Relaxed structures from a DFT study of interstitial Ti at the 30° Shockley partial in Si (Fd-3m)

They can include metastable forms and reference structures, such as a clean host or a free molecule. Learned potentials proposed many of the starting structures, and made any amorphous part.

The defect in the dipole's cell (Si576Ti, net moment 2 μB), relaxed in r2SCAN:
577
Lattice="20.5541 -18.8822 0.9265 19.5229 18.8822 -0.7957 0 0 15.3992" pbc="T T T"
Si 11.997 9.022 -0.315
Si 27.567 9.828 -0.268
Si 16.501 5.887 -0.151
Si 25.378 6.682 -0.183
Si 25.36 9.028 -0.19
Si 14.235 9.807 -0.203
Si 14.262 12.175 -0.184
Si 16.552 3.531 -0.084
Si 23.224 3.536 -0.075
Si 23.17 5.888 -0.13
Si 18.726 6.668 -0.125
Si 18.707 9.025 -0.141
Si 20.93 9.808 -0.138
Si 20.939 12.165 -0.109
Si 16.503 12.952 -0.119
Si 23.158 12.951 -0.135
Si 23.194 15.307 -0.069
Si 21.018 2.742 -0.047
Si 16.559 15.312 -0.047
Si 18.801 16.107 -0.022
Si 12.383 -0.413 0.143
Si 18.918 -0.398 0.086
Si 14.555 0.386 0.072
Si 21.122 0.389 0.068
Si 12.426 -2.78 0.267
Si 25.763 -2.744 0.266
Ti 30.359 -1.093 0.29
Si 28.07 -6.674 0.406
Si 10.29 -6.034 0.434
Si 10.287 -3.726 0.436
Si 30.325 -5.923 0.513
Si 30.347 -3.571 0.501
Si 8.049 -6.723 0.553
Si 5.878 -2.773 0.669
Si 32.623 -2.755 0.801
Si 5.952 -0.392 0.847
Si 3.787 0.409 0.938
Si 39.548 -0.408 1.064
Si 37.357 0.399 1.112
Si 32.78 -0.37 1.227
Si 4.065 2.764 1.162
Si 6.334 3.528 1.244
Si 6.378 5.892 1.322
Si 33.114 3.617 1.423
Si 33.135 5.956 1.473
Si 8.629 6.643 1.522
Si 28.699 6.72 1.605
Si 28.688 9.058 1.628
Si 10.882 9.826 1.588
Si 9.187 -0.625 1.718
Si 10.952 2.691 1.682
Si 30.9 2.904 1.655
Si 13.139 5.875 1.683
Si 26.501 5.904 1.727
Si 15.358 9.028 1.735
Si 24.252 9.804 1.746
Si 24.346 2.749 1.848
Si 13.177 3.512 1.764
Si 26.541 3.552 1.773
Si 19.842 5.882 1.809
Si 15.369 6.666 1.758
Si 22.059 6.667 1.797
Si 22.037 9.02 1.784
Si 17.59 9.809 1.781
Si 17.608 12.169 1.809
Si 24.254 12.152 1.772
Si 19.837 12.954 1.825
Si 24.478 0.397 1.947
Si 17.681 2.743 1.864
Si 19.897 3.528 1.868
Si 19.887 15.311 1.896
Si 22.112 16.108 1.879
Si 15.601 -0.402 2.045
Si 22.274 -0.399 1.984
Si 28.742 -0.312 2.013
Si 11.248 0.365 2.039
Si 17.806 0.391 2.008
Si 17.963 -16.114 2.089
Si 20.19 -15.318 2.075
Si 20.241 -12.96 2.149
Si 20.183 -3.535 2.119
Si 15.73 -2.755 2.132
Si 22.4 -2.751 2.127
Si 15.824 -12.153 2.2
Si 22.472 -12.176 2.168
Si 15.825 -9.805 2.228
Si 22.492 -9.815 2.199
Si 18.041 -9.024 2.193
Si 24.726 -9.035 2.249
Si 18.02 -6.672 2.182
Si 24.719 -6.67 2.229
Si 13.573 -5.906 2.243
Si 20.237 -5.889 2.174
Si 13.531 -3.553 2.194
Si 26.925 -3.508 2.222
Si 11.388 -9.063 2.346
Si 26.953 -5.876 2.31
Si 9.171 -2.884 2.328
Si 29.163 -2.7 2.346
Si 30.857 0.676 2.328
Si 29.203 -9.856 2.408
Si 11.377 -6.726 2.37
Si 31.461 -6.677 2.488
Si 6.943 -5.955 2.497
Si 6.962 -3.617 2.544
Si 33.702 -5.896 2.653
Si 33.753 -3.524 2.74
Si 7.257 0.364 2.696
Si 36.017 -2.769 2.814
Si 2.716 -0.406 2.856
Si 0.525 0.4 2.906
Si 36.249 -0.409 3.014
Si 34.07 0.398 3.113
Si 7.479 2.705 3.152
Si 34.189 2.774 3.302
Si 32.027 6.719 3.42
Si 9.75 3.43 3.539
Si 9.755 5.821 3.481
Si 29.785 6.035 3.544
Si 11.997 9.021 3.541
Si 29.783 3.728 3.55
Si 11.991 6.642 3.582
Si 14.231 9.815 3.647
Si 27.582 9.812 3.582
Si 14.32 2.733 3.731
Si 27.64 2.792 3.706
Si 16.495 5.882 3.699
Si 23.181 5.885 3.719
Si 18.721 6.666 3.726
Si 25.391 6.677 3.665
Si 18.706 9.023 3.708
Si 25.367 9.027 3.659
Si 20.93 9.809 3.711
Si 14.253 12.187 3.668
Si 20.945 12.166 3.738
Si 16.496 12.956 3.735
Si 23.167 12.954 3.712
Si 21.026 2.743 3.801
Si 16.545 3.525 3.768
Si 23.233 3.531 3.774
Si 16.551 15.315 3.814
Si 23.215 15.311 3.776
Si 18.789 16.108 3.835
Si 18.959 -0.396 3.924
Si 25.497 -0.405 3.929
Si 21.162 0.391 3.906
Si 27.652 0.43 3.917
Si 21.275 -16.115 3.993
Si 16.879 -15.314 4.037
Si 23.518 -15.321 4.02
Si 19.061 -2.75 4.032
Si 12.23 -0.43 4.049
Si 14.443 0.384 3.953
Si 16.916 -12.957 4.107
Si 23.577 -12.962 4.096
Si 19.137 -12.172 4.083
Si 19.147 -9.815 4.114
Si 21.372 -9.033 4.12
Si 21.354 -6.676 4.107
Si 16.906 -5.892 4.108
Si 23.58 -5.897 4.138
Si 16.853 -3.54 4.056
Si 23.532 -3.541 4.072
Si 12.418 -2.776 4.124
Si 25.755 -2.748 4.114
Si 25.82 -12.189 4.163
Si 12.509 -9.832 4.242
Si 25.846 -9.821 4.187
Si 14.715 -9.028 4.163
Si 14.696 -6.679 4.156
Si 28.087 -9.042 4.304
Si 28.097 -6.663 4.259
Si 10.246 -5.914 4.291
Si 10.227 -3.554 4.3
Si 30.364 -3.474 4.304
Si 8.047 -6.724 4.405
Si 30.337 -5.856 4.371
Si 5.919 -2.792 4.511
Si 6.132 -0.43 4.635
Si 32.632 -2.733 4.66
Si 3.924 0.392 4.741
Si 30.908 0.601 4.756
Si 39.477 -0.404 4.943
Si 32.967 -0.403 5.025
Si 37.278 0.4 5.002
Si 4.083 2.756 5
Si 6.347 3.518 5.077
Si 6.387 5.886 5.162
Si 33.126 3.615 5.251
Si 33.137 5.952 5.322
Si 30.925 2.864 5.376
Si 8.633 6.643 5.367
Si 10.88 9.83 5.439
Si 10.925 2.677 5.547
Si 13.129 5.863 5.537
Si 28.694 6.727 5.507
Si 28.687 9.063 5.504
Si 13.162 3.497 5.619
Si 26.533 3.555 5.639
Si 26.496 5.907 5.591
Si 15.362 6.66 5.607
Si 22.061 6.666 5.643
Si 15.356 9.024 5.581
Si 22.037 9.018 5.631
Si 17.589 9.805 5.629
Si 24.251 9.801 5.594
Si 24.25 12.149 5.624
Si 28.97 -0.379 5.724
Si 17.686 2.743 5.709
Si 24.339 2.748 5.71
Si 19.901 3.528 5.715
Si 19.845 5.882 5.656
Si 17.611 12.165 5.654
Si 19.84 12.954 5.67
Si 19.896 15.311 5.738
Si 22.123 16.11 5.719
Si 17.831 0.392 5.829
Si 17.949 -16.115 5.949
Si 20.179 -15.319 5.931
Si 15.636 -0.403 5.851
Si 22.241 -0.403 5.866
Si 24.432 0.394 5.851
Si 20.235 -12.961 6.002
Si 15.825 -12.155 6.047
Si 22.466 -12.175 6.021
Si 22.489 -9.815 6.049
Si 18.041 -9.025 6.044
Si 18.017 -6.673 6.036
Si 20.234 -5.891 6.026
Si 13.537 -3.557 6.042
Si 20.18 -3.537 5.97
Si 15.734 -2.756 5.973
Si 22.397 -2.755 5.978
Si 11.094 0.346 5.99
Si 15.824 -9.806 6.078
Si 24.723 -9.036 6.099
Si 24.718 -6.674 6.077
Si 13.578 -5.909 6.085
Si 26.921 -3.52 6.071
Si 29.158 -2.708 6.144
Si 11.388 -9.066 6.172
Si 11.381 -6.73 6.171
Si 26.953 -5.886 6.155
Si 29.205 -9.857 6.255
Si 31.451 -6.673 6.33
Si 9.146 -2.874 6.305
Si 6.937 -5.958 6.352
Si 6.945 -3.621 6.423
Si 33.693 -5.903 6.517
Si 33.736 -3.534 6.6
Si 2.771 -0.403 6.649
Si 7.093 0.393 6.649
Si 35.997 -2.766 6.673
Si 0.576 0.4 6.71
Si 36.152 -0.401 6.922
Si 9.144 -0.622 6.961
Si 33.947 0.424 7.031
Si 7.45 2.723 7.021
Si 34.157 2.785 7.16
Si 9.748 5.826 7.334
Si 32.029 6.718 7.27
Si 9.735 3.439 7.394
Si 29.845 3.545 7.382
Si 29.829 5.908 7.385
Si 11.987 6.641 7.434
Si 11.996 9.019 7.387
Si 27.566 9.828 7.433
Si 16.501 5.886 7.546
Si 25.378 6.679 7.519
Si 25.36 9.027 7.51
Si 14.234 9.806 7.495
Si 14.261 12.173 7.514
Si 14.334 2.732 7.577
Si 27.655 2.766 7.554
Si 16.553 3.53 7.615
Si 23.224 3.533 7.628
Si 23.17 5.886 7.572
Si 18.725 6.668 7.574
Si 18.707 9.024 7.557
Si 20.93 9.808 7.56
Si 20.939 12.165 7.589
Si 16.502 12.951 7.58
Si 23.158 12.953 7.562
Si 23.195 15.308 7.629
Si 25.629 -0.4 7.744
Si 27.838 0.419 7.657
Si 21.017 2.742 7.654
Si 16.562 15.311 7.653
Si 18.803 16.107 7.677
Si 21.287 -16.115 7.835
Si 12.383 -0.413 7.843
Si 18.916 -0.399 7.788
Si 14.556 0.386 7.772
Si 21.12 0.388 7.771
Si 16.86 -15.316 7.894
Si 23.529 -15.324 7.859
Si 23.582 -12.965 7.939
Si 19.132 -12.173 7.935
Si 16.844 -3.538 7.907
Si 23.535 -3.538 7.92
Si 19.051 -2.752 7.883
Si 16.909 -12.958 7.96
Si 25.825 -12.196 8.007
Si 19.148 -9.816 7.965
Si 25.847 -9.827 8.034
Si 14.709 -9.033 8.014
Si 21.372 -9.033 7.971
Si 14.685 -6.683 8.009
Si 21.358 -6.675 7.956
Si 16.896 -5.892 7.959
Si 23.585 -5.895 7.986
Si 12.426 -2.78 7.967
Si 25.762 -2.749 7.958
Si 12.494 -9.817 8.093
Si 28.091 -6.667 8.108
Si 10.29 -6.034 8.134
Si 10.287 -3.726 8.136
Si 28.087 -9.046 8.153
Si 30.327 -5.845 8.213
Si 30.33 -3.455 8.152
Si 8.049 -6.723 8.253
Si 5.879 -2.772 8.368
Si 32.6 -2.722 8.522
Si 5.951 -0.392 8.544
Si 3.786 0.41 8.633
Si 39.551 -0.407 8.759
Si 37.361 0.398 8.807
Si 4.064 2.764 8.86
Si 6.333 3.528 8.943
Si 32.824 -0.38 8.967
Si 6.378 5.892 9.021
Si 33.115 3.609 9.129
Si 33.134 5.949 9.176
Si 8.628 6.644 9.221
Si 28.7 6.72 9.306
Si 28.689 9.059 9.329
Si 10.879 9.833 9.283
Si 9.186 -0.624 9.416
Si 10.952 2.691 9.381
Si 30.907 2.874 9.353
Si 13.14 5.871 9.382
Si 26.501 5.907 9.43
Si 15.36 9.024 9.432
Si 24.25 9.807 9.443
Si 13.177 3.51 9.464
Si 26.541 3.555 9.478
Si 19.841 5.882 9.508
Si 15.369 6.663 9.456
Si 22.057 6.668 9.497
Si 22.036 9.02 9.483
Si 17.591 9.808 9.479
Si 17.609 12.167 9.506
Si 24.253 12.155 9.469
Si 19.838 12.954 9.523
Si 17.681 2.743 9.564
Si 24.347 2.747 9.552
Si 19.897 3.528 9.568
Si 19.89 15.311 9.594
Si 22.115 16.108 9.578
Si 15.601 -0.402 9.746
Si 22.277 -0.4 9.687
Si 28.834 -0.381 9.661
Si 11.248 0.365 9.739
Si 17.805 0.39 9.709
Si 24.483 0.394 9.652
Si 17.964 -16.115 9.789
Si 20.189 -15.319 9.774
Si 20.24 -12.962 9.849
Si 20.18 -3.536 9.816
Si 15.73 -2.755 9.831
Si 22.396 -2.753 9.821
Si 15.823 -12.156 9.901
Si 22.471 -12.179 9.867
Si 15.824 -9.807 9.928
Si 22.489 -9.82 9.898
Si 18.04 -9.026 9.892
Si 24.722 -9.042 9.947
Si 18.019 -6.673 9.881
Si 24.711 -6.68 9.927
Si 13.574 -5.906 9.943
Si 20.236 -5.89 9.872
Si 13.531 -3.553 9.894
Si 26.904 -3.531 9.925
Si 11.389 -9.063 10.046
Si 26.943 -5.893 10.004
Si 9.171 -2.884 10.027
Si 29.128 -2.711 10.009
Si 30.899 0.609 9.95
Si 29.203 -9.857 10.106
Si 11.377 -6.725 10.07
Si 31.453 -6.667 10.168
Si 6.942 -5.953 10.197
Si 6.962 -3.615 10.244
Si 33.701 -5.911 10.356
Si 33.748 -3.547 10.427
Si 7.254 0.364 10.395
Si 36.015 -2.776 10.51
Si 2.719 -0.405 10.553
Si 0.53 0.4 10.602
Si 36.293 -0.42 10.725
Si 34.13 0.383 10.814
Si 7.478 2.704 10.851
Si 34.201 2.764 11.002
Si 32.03 6.72 11.12
Si 9.749 3.429 11.238
Si 29.794 3.721 11.243
Si 9.755 5.82 11.179
Si 29.79 6.03 11.241
Si 11.997 9.019 11.232
Si 11.991 6.64 11.28
Si 14.234 9.805 11.344
Si 27.581 9.815 11.28
Si 14.32 2.732 11.43
Si 27.648 2.797 11.408
Si 16.495 5.882 11.399
Si 23.18 5.887 11.418
Si 18.72 6.666 11.425
Si 25.387 6.688 11.361
Si 18.706 9.023 11.407
Si 25.365 9.035 11.356
Si 20.929 9.81 11.41
Si 14.258 12.172 11.363
Si 20.945 12.167 11.437
Si 16.498 12.951 11.433
Si 23.167 12.955 11.411
Si 27.698 0.434 11.544
Si 21.027 2.744 11.501
Si 16.545 3.524 11.468
Si 23.233 3.532 11.474
Si 16.553 15.311 11.508
Si 23.215 15.311 11.475
Si 18.791 16.106 11.532
Si 18.961 -0.396 11.625
Si 25.534 -0.397 11.629
Si 21.165 0.391 11.607
Si 21.276 -16.115 11.691
Si 16.884 -15.313 11.739
Si 23.519 -15.322 11.719
Si 19.062 -2.75 11.732
Si 12.229 -0.43 11.749
Si 14.443 0.383 11.653
Si 16.919 -12.957 11.807
Si 23.577 -12.963 11.795
Si 19.138 -12.172 11.783
Si 19.148 -9.815 11.814
Si 21.372 -9.033 11.82
Si 21.353 -6.677 11.806
Si 16.907 -5.892 11.807
Si 23.578 -5.897 11.835
Si 16.854 -3.54 11.756
Si 23.521 -3.54 11.769
Si 12.419 -2.776 11.824
Si 25.74 -2.748 11.807
Si 25.82 -12.189 11.863
Si 12.511 -9.831 11.942
Si 25.846 -9.822 11.886
Si 14.716 -9.027 11.863
Si 14.697 -6.679 11.856
Si 28.086 -9.043 12.003
Si 28.094 -6.663 11.955
Si 10.246 -5.913 11.991
Si 10.227 -3.553 11.999
Si 30.349 -3.454 11.993
Si 8.046 -6.722 12.104
Si 30.332 -5.845 12.053
Si 5.919 -2.791 12.211
Si 32.633 -2.739 12.349
Si 6.131 -0.429 12.335
Si 3.923 0.392 12.442
Si 30.956 0.611 12.414
Si 39.499 -0.409 12.646
Si 33.001 -0.413 12.714
Si 37.308 0.396 12.705
Si 4.084 2.755 12.7
Si 6.347 3.518 12.777
Si 33.134 3.611 12.948
Si 6.387 5.886 12.862
Si 33.141 5.95 13.021
Si 30.933 2.864 13.074
Si 8.633 6.642 13.066
Si 10.88 9.827 13.13
Si 10.924 2.677 13.247
Si 13.129 5.864 13.236
Si 28.695 6.729 13.201
Si 28.688 9.065 13.201
Si 13.161 3.497 13.318
Si 26.53 3.575 13.325
Si 26.493 5.921 13.283
Si 15.362 6.658 13.308
Si 22.06 6.668 13.342
Si 15.357 9.021 13.282
Si 22.036 9.02 13.331
Si 17.59 9.805 13.329
Si 24.251 9.803 13.293
Si 24.249 12.15 13.324
Si 28.99 -0.369 13.39
Si 17.686 2.744 13.41
Si 24.343 2.751 13.409
Si 19.9 3.529 13.415
Si 19.845 5.883 13.355
Si 17.612 12.164 13.354
Si 19.841 12.953 13.371
Si 19.895 15.31 13.438
Si 22.123 16.109 13.42
Si 15.636 -0.403 13.55
Si 17.831 0.392 13.529
Si 24.452 0.397 13.546
Si 17.956 -16.117 13.648
Si 20.184 -15.318 13.631
Si 22.255 -0.399 13.565
Si 20.237 -12.961 13.702
Si 15.828 -12.154 13.746
Si 22.467 -12.174 13.72
Si 22.488 -9.815 13.749
Si 18.042 -9.025 13.744
Si 18.019 -6.672 13.736
Si 20.236 -5.89 13.726
Si 13.538 -3.556 13.742
Si 20.181 -3.535 13.671
Si 15.736 -2.756 13.673
Si 22.397 -2.751 13.679
Si 11.093 0.346 13.689
Si 15.826 -9.805 13.778
Si 24.722 -9.036 13.798
Si 24.713 -6.673 13.776
Si 13.579 -5.908 13.785
Si 26.947 -5.883 13.847
Si 26.891 -3.516 13.766
Si 29.114 -2.709 13.818
Si 11.389 -9.064 13.87
Si 11.381 -6.728 13.87
Si 29.203 -9.858 13.953
Si 31.459 -6.674 14.005
Si 9.145 -2.873 14.005
Si 6.937 -5.957 14.052
Si 6.944 -3.621 14.123
Si 33.702 -5.914 14.209
Si 33.743 -3.55 14.276
Si 7.092 0.393 14.35
Si 36 -2.77 14.366
Si 2.776 -0.404 14.353
Si 0.582 0.399 14.417
Si 36.174 -0.408 14.617
Si 9.143 -0.621 14.662
Si 33.972 0.414 14.716
Si 7.45 2.723 14.722
Si 34.16 2.78 14.859
Si 9.748 5.827 15.033
Si 32.03 6.722 14.965
Si 9.735 3.439 15.094
Si 29.849 3.556 15.074
Si 29.83 5.915 15.08
Si 11.987 6.643 15.132
Si 27.655 2.796 15.231
Si 27.834 0.463 15.343
Si 14.334 2.733 15.276
Si 25.641 -0.398 15.445
Si 21.289 -16.116 15.536
Si 16.862 -15.317 15.592
Si 23.529 -15.325 15.56
Si 23.581 -12.966 15.639
Si 19.133 -12.173 15.635
Si 16.845 -3.538 15.608
Si 23.536 -3.532 15.623
Si 19.053 -2.751 15.584
Si 16.91 -12.959 15.659
Si 25.824 -12.198 15.707
Si 19.149 -9.815 15.664
Si 25.843 -9.829 15.734
Si 14.71 -9.031 15.713
Si 21.374 -9.031 15.671
Si 14.686 -6.682 15.708
Si 21.36 -6.673 15.657
Si 16.897 -5.891 15.659
Si 23.588 -5.89 15.687
Si 12.495 -9.815 15.79
Si 28.082 -9.053 15.853
